Relaxed structures from a DFT study of N2 adsorbed on Co/Si-terminated CoSi(100) precovered with 15.4 Si per nm²

They can include metastable forms and reference structures, such as a clean host or a free molecule. Learned potentials proposed many of the starting structures, and made any amorphous part.

A slab (Co48N2Si66), relaxed in rev-vdW-DF2 with the first 48 atoms held:
116
Lattice="12.4992 0 0 -3.1248 9.3744 0 0 0 27.5" pbc="T T F"
Co 0 2.219 6
Co 6.25 2.219 6
Co 3.125 5.344 6
Co 9.374 5.344 6
Co 0 8.469 6
Co 6.25 8.469 6
Si 0.983 0 6.055
Si 7.232 0 6.055
Si 4.107 3.125 6.055
Si 10.357 3.125 6.055
Si 0.983 6.25 6.055
Si 7.232 6.25 6.055
Si 4.687 0.58 6.874
Si 10.937 0.58 6.874
Co 2.468 1.562 6.929
Co 8.718 1.562 6.929
Si 1.562 3.704 6.874
Si 7.812 3.704 6.874
Co -0.657 4.687 6.929
Co 5.593 4.687 6.929
Si -1.562 6.829 6.874
Si 4.687 6.829 6.874
Co 2.468 7.812 6.929
Co 8.718 7.812 6.929
Co 4.687 2.468 8.21
Co 10.937 2.468 8.21
Co 1.562 5.593 8.21
Co 7.812 5.593 8.21
Co -1.562 8.718 8.21
Co 4.687 8.718 8.21
Si 0.58 1.562 8.264
Si 6.829 1.562 8.264
Si 3.704 4.687 8.264
Si 9.954 4.687 8.264
Si 0.58 7.812 8.264
Si 6.829 7.812 8.264
Co 5.344 0 9.138
Co 11.594 0 9.138
Si 3.125 0.983 9.084
Si 9.374 0.983 9.084
Co 2.219 3.125 9.138
Co 8.469 3.125 9.138
Si 0 4.107 9.084
Si 6.25 4.107 9.084
Co -0.906 6.25 9.138
Co 5.344 6.25 9.138
Si 3.125 7.232 9.084
Si 9.374 7.232 9.084
Co 0.006 2.21 10.425
Co 6.25 2.217 10.431
Co 3.143 5.335 10.432
Co 9.369 5.338 10.439
Co 0 8.465 10.43
Co 6.254 8.455 10.423
Si 0.99 0.004 10.482
Si 4.114 3.134 10.479
Si 10.358 3.132 10.47
Si 0.993 6.256 10.475
Si 7.239 6.254 10.492
Si 4.109 9.37 10.478
Si 4.689 0.586 11.28
Si 10.941 0.572 11.275
Co 8.715 1.557 11.342
Si 1.564 3.7 11.284
Si 7.82 3.711 11.291
Co -0.654 4.694 11.325
Si -1.556 6.84 11.282
Si 4.7 6.814 11.296
Co 2.475 7.809 11.341
Co 2.475 1.58 11.359
Co 5.615 4.7 11.368
Co 8.733 7.826 11.362
Co 10.959 2.416 12.631
Co 1.624 5.54 12.634
Co 4.723 8.648 12.649
Si 0.606 1.536 12.724
Co 4.689 2.475 12.656
Co 7.825 5.589 12.697
Si 6.857 7.797 12.72
Co -1.563 8.713 12.674
Si 6.825 1.525 12.751
Si 3.745 4.66 12.758
Si 9.961 4.651 12.773
Si 0.59 7.788 12.774
Si -0.039 4.077 13.44
Si 3.152 0.897 13.47
Si 9.332 0.91 13.455
Co 8.446 3.066 13.529
Si 6.294 3.998 13.489
Co -0.926 6.214 13.508
Si 9.415 7.148 13.487
Si 3.114 7.198 13.488
Co 2.186 9.361 13.486
Co 11.536 -0.001 13.636
Co 2.128 3.108 13.65
Co 5.375 6.205 13.681
Si 11.523 1.986 14.861
Si 2.13 5.291 14.925
Si 4.482 2.671 15.031
Si 4.911 8.205 15.04
Si 7.766 6.002 15.076
Si -1.575 9.011 15.079
Si 4.421 4.981 15.448
Si 0.015 7.26 15.428
Si 6.1 1.011 15.451
Si 9.192 4.162 15.463
Si -1.046 5.136 15.64
Si 10.083 0.257 15.735
Si 8.347 1.97 15.662
Si 0.725 3.442 15.744
Si 2.406 8.141 15.659
Si 2.394 1.788 15.823
Si 8.798 8.14 15.807
Si 5.869 6.503 16.424
N 5.786 2.583 18.721
N 4.913 3.255 18.747

A slab (Co48N2Si66), relaxed in rev-vdW-DF2 with the first 48 atoms held:
116
Lattice="12.4992 0 0 -3.1248 9.3744 0 0 0 27.5" pbc="T T F"
Co 0 2.219 6
Co 6.25 2.219 6
Co 3.125 5.344 6
Co 9.374 5.344 6
Co 0 8.469 6
Co 6.25 8.469 6
Si 0.983 0 6.055
Si 7.232 0 6.055
Si 4.107 3.125 6.055
Si 10.357 3.125 6.055
Si 0.983 6.25 6.055
Si 7.232 6.25 6.055
Si 4.687 0.58 6.874
Si 10.937 0.58 6.874
Co 2.468 1.562 6.929
Co 8.718 1.562 6.929
Si 1.562 3.704 6.874
Si 7.812 3.704 6.874
Co -0.657 4.687 6.929
Co 5.593 4.687 6.929
Si -1.562 6.829 6.874
Si 4.687 6.829 6.874
Co 2.468 7.812 6.929
Co 8.718 7.812 6.929
Co 4.687 2.468 8.21
Co 10.937 2.468 8.21
Co 1.562 5.593 8.21
Co 7.812 5.593 8.21
Co -1.562 8.718 8.21
Co 4.687 8.718 8.21
Si 0.58 1.562 8.264
Si 6.829 1.562 8.264
Si 3.704 4.687 8.264
Si 9.954 4.687 8.264
Si 0.58 7.812 8.264
Si 6.829 7.812 8.264
Co 5.344 0 9.138
Co 11.594 0 9.138
Si 3.125 0.983 9.084
Si 9.374 0.983 9.084
Co 2.219 3.125 9.138
Co 8.469 3.125 9.138
Si 0 4.107 9.084
Si 6.25 4.107 9.084
Co -0.906 6.25 9.138
Co 5.344 6.25 9.138
Si 3.125 7.232 9.084
Si 9.374 7.232 9.084
Co 0.006 2.21 10.425
Co 6.249 2.217 10.432
Co 3.143 5.335 10.432
Co 9.368 5.338 10.439
Co 0 8.465 10.43
Co 6.254 8.455 10.423
Si 0.99 0.004 10.483
Si 4.114 3.134 10.48
Si 10.358 3.132 10.469
Si 0.993 6.256 10.475
Si 7.239 6.254 10.492
Si 4.109 9.37 10.478
Si 4.689 0.586 11.281
Si 10.941 0.572 11.274
Co 8.714 1.557 11.341
Si 1.564 3.699 11.283
Si 7.82 3.711 11.291
Co -0.655 4.694 11.325
Si -1.555 6.84 11.282
Si 4.7 6.813 11.296
Co 2.475 7.809 11.34
Co 2.475 1.579 11.36
Co 5.615 4.7 11.369
Co 8.734 7.826 11.362
Co 10.958 2.416 12.629
Co 1.624 5.54 12.633
Co 4.723 8.648 12.647
Si 0.605 1.534 12.724
Co 4.688 2.475 12.658
Co 7.824 5.589 12.698
Si 6.856 7.796 12.72
Co -1.562 8.712 12.675
Si 6.825 1.525 12.75
Si 3.744 4.66 12.758
Si 9.961 4.652 12.773
Si 0.591 7.788 12.776
Si -0.04 4.076 13.438
Si 3.152 0.897 13.472
Si 9.331 0.909 13.453
Co 8.446 3.066 13.53
Si 6.294 3.998 13.489
Co -0.926 6.213 13.508
Si 9.415 7.148 13.487
Si 3.115 7.198 13.486
Co 2.187 9.362 13.487
Co 11.534 -0.001 13.634
Co 2.127 3.107 13.65
Co 5.375 6.205 13.681
Si 11.52 1.985 14.858
Si 2.127 5.292 14.923
Si 4.483 2.671 15.04
Si 4.914 8.202 15.039
Si 7.769 6.001 15.078
Si -1.565 9.002 15.081
Si 4.419 4.981 15.448
Si 0.025 7.252 15.43
Si 6.101 1.014 15.454
Si 9.195 4.161 15.463
Si -1.042 5.132 15.641
Si 10.084 0.254 15.734
Si 8.349 1.97 15.662
Si 0.725 3.436 15.74
Si 2.413 8.143 15.657
Si 2.395 1.784 15.823
Si 8.802 8.141 15.803
Si 5.87 6.499 16.424
N 2.259 5.252 18.615
N 1.707 6.181 18.827

A slab (Co48N2Si66), relaxed in rev-vdW-DF2 with the first 48 atoms held:
116
Lattice="12.4992 0 0 -3.1248 9.3744 0 0 0 27.5" pbc="T T F"
Co 0 2.219 6
Co 6.25 2.219 6
Co 3.125 5.344 6
Co 9.374 5.344 6
Co 0 8.469 6
Co 6.25 8.469 6
Si 0.983 0 6.055
Si 7.232 0 6.055
Si 4.107 3.125 6.055
Si 10.357 3.125 6.055
Si 0.983 6.25 6.055
Si 7.232 6.25 6.055
Si 4.687 0.58 6.874
Si 10.937 0.58 6.874
Co 2.468 1.562 6.929
Co 8.718 1.562 6.929
Si 1.562 3.704 6.874
Si 7.812 3.704 6.874
Co -0.657 4.687 6.929
Co 5.593 4.687 6.929
Si -1.562 6.829 6.874
Si 4.687 6.829 6.874
Co 2.468 7.812 6.929
Co 8.718 7.812 6.929
Co 4.687 2.468 8.21
Co 10.937 2.468 8.21
Co 1.562 5.593 8.21
Co 7.812 5.593 8.21
Co -1.562 8.718 8.21
Co 4.687 8.718 8.21
Si 0.58 1.562 8.264
Si 6.829 1.562 8.264
Si 3.704 4.687 8.264
Si 9.954 4.687 8.264
Si 0.58 7.812 8.264
Si 6.829 7.812 8.264
Co 5.344 0 9.138
Co 11.594 0 9.138
Si 3.125 0.983 9.084
Si 9.374 0.983 9.084
Co 2.219 3.125 9.138
Co 8.469 3.125 9.138
Si 0 4.107 9.084
Si 6.25 4.107 9.084
Co -0.906 6.25 9.138
Co 5.344 6.25 9.138
Si 3.125 7.232 9.084
Si 9.374 7.232 9.084
Co 0.007 2.21 10.425
Co 6.249 2.217 10.432
Co 3.143 5.335 10.432
Co 9.368 5.338 10.439
Co 0 8.465 10.43
Co 6.254 8.455 10.422
Si 0.99 0.004 10.483
Si 4.114 3.134 10.48
Si 10.358 3.132 10.469
Si 0.993 6.256 10.475
Si 7.239 6.254 10.492
Si 4.109 9.37 10.478
Si 4.689 0.586 11.281
Si 10.941 0.572 11.274
Co 8.714 1.557 11.341
Si 1.564 3.699 11.284
Si 7.82 3.711 11.291
Co -0.654 4.694 11.325
Si -1.555 6.84 11.282
Si 4.7 6.813 11.296
Co 2.475 7.809 11.34
Co 2.475 1.579 11.36
Co 5.615 4.7 11.369
Co 8.734 7.826 11.362
Co 10.958 2.416 12.629
Co 1.624 5.54 12.633
Co 4.723 8.648 12.647
Si 0.606 1.534 12.724
Co 4.688 2.475 12.659
Co 7.825 5.589 12.698
Si 6.856 7.796 12.72
Co -1.562 8.711 12.675
Si 6.825 1.525 12.75
Si 3.744 4.66 12.759
Si 9.961 4.652 12.773
Si 0.591 7.788 12.775
Si -0.04 4.076 13.439
Si 3.152 0.898 13.472
Si 9.331 0.909 13.453
Co 8.446 3.066 13.53
Si 6.294 3.998 13.489
Co -0.925 6.213 13.509
Si 9.415 7.148 13.486
Si 3.115 7.198 13.486
Co 2.187 9.362 13.487
Co 11.534 -0.001 13.633
Co 2.127 3.108 13.651
Co 5.375 6.205 13.681
Si 11.521 1.985 14.858
Si 2.127 5.293 14.923
Si 4.482 2.672 15.04
Si 4.915 8.203 15.038
Si 7.769 6.002 15.077
Si -1.562 9.001 15.082
Si 4.419 4.982 15.447
Si 0.027 7.251 15.431
Si 6.101 1.014 15.454
Si 9.194 4.161 15.463
Si -1.042 5.132 15.641
Si 10.085 0.254 15.734
Si 8.349 1.969 15.662
Si 0.725 3.436 15.741
Si 2.413 8.143 15.657
Si 2.395 1.784 15.823
Si 8.803 8.141 15.802
Si 5.871 6.501 16.424
N 2.298 5.244 18.616
N 1.77 6.187 18.828

A slab (Co48N2Si66), relaxed in rev-vdW-DF2 with the first 48 atoms held:
116
Lattice="12.4992 0 0 -3.1248 9.3744 0 0 0 27.5" pbc="T T F"
Co 0 2.219 6
Co 6.25 2.219 6
Co 3.125 5.344 6
Co 9.374 5.344 6
Co 0 8.469 6
Co 6.25 8.469 6
Si 0.983 0 6.055
Si 7.232 0 6.055
Si 4.107 3.125 6.055
Si 10.357 3.125 6.055
Si 0.983 6.25 6.055
Si 7.232 6.25 6.055
Si 4.687 0.58 6.874
Si 10.937 0.58 6.874
Co 2.468 1.562 6.929
Co 8.718 1.562 6.929
Si 1.562 3.704 6.874
Si 7.812 3.704 6.874
Co -0.657 4.687 6.929
Co 5.593 4.687 6.929
Si -1.562 6.829 6.874
Si 4.687 6.829 6.874
Co 2.468 7.812 6.929
Co 8.718 7.812 6.929
Co 4.687 2.468 8.21
Co 10.937 2.468 8.21
Co 1.562 5.593 8.21
Co 7.812 5.593 8.21
Co -1.562 8.718 8.21
Co 4.687 8.718 8.21
Si 0.58 1.562 8.264
Si 6.829 1.562 8.264
Si 3.704 4.687 8.264
Si 9.954 4.687 8.264
Si 0.58 7.812 8.264
Si 6.829 7.812 8.264
Co 5.344 0 9.138
Co 11.594 0 9.138
Si 3.125 0.983 9.084
Si 9.374 0.983 9.084
Co 2.219 3.125 9.138
Co 8.469 3.125 9.138
Si 0 4.107 9.084
Si 6.25 4.107 9.084
Co -0.906 6.25 9.138
Co 5.344 6.25 9.138
Si 3.125 7.232 9.084
Si 9.374 7.232 9.084
Co 0.006 2.21 10.425
Co 6.249 2.217 10.432
Co 3.143 5.335 10.432
Co 9.368 5.338 10.439
Co 0 8.465 10.43
Co 6.254 8.455 10.423
Si 0.99 0.004 10.482
Si 4.114 3.134 10.48
Si 10.358 3.132 10.469
Si 0.993 6.256 10.475
Si 7.239 6.254 10.492
Si 4.109 9.37 10.478
Si 4.689 0.586 11.281
Si 10.941 0.572 11.275
Co 8.715 1.557 11.341
Si 1.564 3.699 11.283
Si 7.82 3.711 11.291
Co -0.654 4.694 11.325
Si -1.555 6.84 11.282
Si 4.7 6.813 11.296
Co 2.475 7.809 11.34
Co 2.475 1.579 11.359
Co 5.615 4.7 11.369
Co 8.734 7.826 11.362
Co 10.958 2.416 12.63
Co 1.624 5.54 12.633
Co 4.723 8.648 12.647
Si 0.605 1.535 12.724
Co 4.688 2.474 12.658
Co 7.825 5.589 12.698
Si 6.856 7.796 12.72
Co -1.563 8.712 12.675
Si 6.825 1.525 12.751
Si 3.744 4.659 12.758
Si 9.961 4.652 12.773
Si 0.591 7.788 12.776
Si -0.039 4.077 13.439
Si 3.152 0.898 13.472
Si 9.331 0.91 13.454
Co 8.446 3.066 13.53
Si 6.294 3.998 13.489
Co -0.925 6.213 13.509
Si 9.415 7.148 13.487
Si 3.115 7.198 13.486
Co 2.187 9.362 13.487
Co 11.535 0 13.635
Co 2.127 3.108 13.65
Co 5.375 6.205 13.68
Si 11.52 1.986 14.859
Si 2.13 5.291 14.922
Si 4.484 2.668 15.039
Si 4.913 8.202 15.04
Si 7.769 6.001 15.078
Si -1.569 9.005 15.081
Si 4.422 4.978 15.447
Si 0.021 7.256 15.43
Si 6.102 1.011 15.455
Si 9.196 4.161 15.462
Si -1.041 5.133 15.641
Si 10.083 0.255 15.734
Si 8.348 1.97 15.662
Si 0.725 3.438 15.741
Si 2.409 8.141 15.655
Si 2.394 1.785 15.823
Si 8.8 8.141 15.805
Si 5.87 6.498 16.424
N 2.313 5.267 18.616
N 1.777 6.205 18.832

A slab (Co48N2Si66), relaxed in rev-vdW-DF2 with the first 48 atoms held:
116
Lattice="12.4992 0 0 -3.1248 9.3744 0 0 0 27.5" pbc="T T F"
Co 0 2.219 6
Co 6.25 2.219 6
Co 3.125 5.344 6
Co 9.374 5.344 6
Co 0 8.469 6
Co 6.25 8.469 6
Si 0.983 0 6.055
Si 7.232 0 6.055
Si 4.107 3.125 6.055
Si 10.357 3.125 6.055
Si 0.983 6.25 6.055
Si 7.232 6.25 6.055
Si 4.687 0.58 6.874
Si 10.937 0.58 6.874
Co 2.468 1.562 6.929
Co 8.718 1.562 6.929
Si 1.562 3.704 6.874
Si 7.812 3.704 6.874
Co -0.657 4.687 6.929
Co 5.593 4.687 6.929
Si -1.562 6.829 6.874
Si 4.687 6.829 6.874
Co 2.468 7.812 6.929
Co 8.718 7.812 6.929
Co 4.687 2.468 8.21
Co 10.937 2.468 8.21
Co 1.562 5.593 8.21
Co 7.812 5.593 8.21
Co -1.562 8.718 8.21
Co 4.687 8.718 8.21
Si 0.58 1.562 8.264
Si 6.829 1.562 8.264
Si 3.704 4.687 8.264
Si 9.954 4.687 8.264
Si 0.58 7.812 8.264
Si 6.829 7.812 8.264
Co 5.344 0 9.138
Co 11.594 0 9.138
Si 3.125 0.983 9.084
Si 9.374 0.983 9.084
Co 2.219 3.125 9.138
Co 8.469 3.125 9.138
Si 0 4.107 9.084
Si 6.25 4.107 9.084
Co -0.906 6.25 9.138
Co 5.344 6.25 9.138
Si 3.125 7.232 9.084
Si 9.374 7.232 9.084
Co 0.006 2.21 10.425
Co 6.249 2.217 10.432
Co 3.143 5.335 10.432
Co 9.368 5.339 10.438
Co 0 8.465 10.43
Co 6.254 8.455 10.423
Si 0.99 0.004 10.482
Si 4.114 3.134 10.48
Si 10.358 3.132 10.469
Si 0.993 6.256 10.475
Si 7.239 6.255 10.492
Si 4.109 9.369 10.479
Si 4.689 0.586 11.28
Si 10.941 0.573 11.275
Co 8.715 1.557 11.341
Si 1.564 3.7 11.283
Si 7.82 3.712 11.29
Co -0.654 4.694 11.324
Si -1.556 6.84 11.282
Si 4.7 6.814 11.297
Co 2.476 7.808 11.341
Co 2.475 1.58 11.359
Co 5.615 4.7 11.369
Co 8.733 7.827 11.363
Co 10.959 2.417 12.63
Co 1.625 5.541 12.633
Si 0.606 1.536 12.723
Co 4.689 2.474 12.658
Co 7.825 5.59 12.696
Si 6.856 7.796 12.722
Co 4.723 8.648 12.651
Co -1.563 8.713 12.674
Si 6.826 1.524 12.751
Si 3.744 4.659 12.757
Si 9.961 4.653 12.771
Si 0.591 7.788 12.775
Si -0.039 4.078 13.438
Si 3.151 0.897 13.47
Si 9.332 0.912 13.452
Co 8.446 3.07 13.526
Si 6.294 3.998 13.488
Co -0.926 6.214 13.507
Si 9.415 7.149 13.488
Si 3.116 7.198 13.489
Co 2.187 9.361 13.487
Co 11.536 0 13.638
Co 2.127 3.108 13.649
Co 5.375 6.203 13.684
Si 11.519 1.989 14.861
Si 2.132 5.29 14.924
Si 4.483 2.665 15.039
Si 4.917 8.195 15.049
Si 7.77 5.998 15.074
Si -1.58 9.013 15.078
Si 4.421 4.973 15.448
Si 0.013 7.265 15.425
Si 6.102 1.01 15.451
Si 9.2 4.161 15.461
Si -1.041 5.138 15.64
Si 10.08 0.254 15.73
Si 8.349 1.973 15.653
Si 0.726 3.443 15.742
Si 2.408 8.139 15.659
Si 2.391 1.787 15.82
Si 8.796 8.138 15.81
Si 5.874 6.486 16.424
N 7.276 0.354 18.988
N 5.148 9.262 19.038
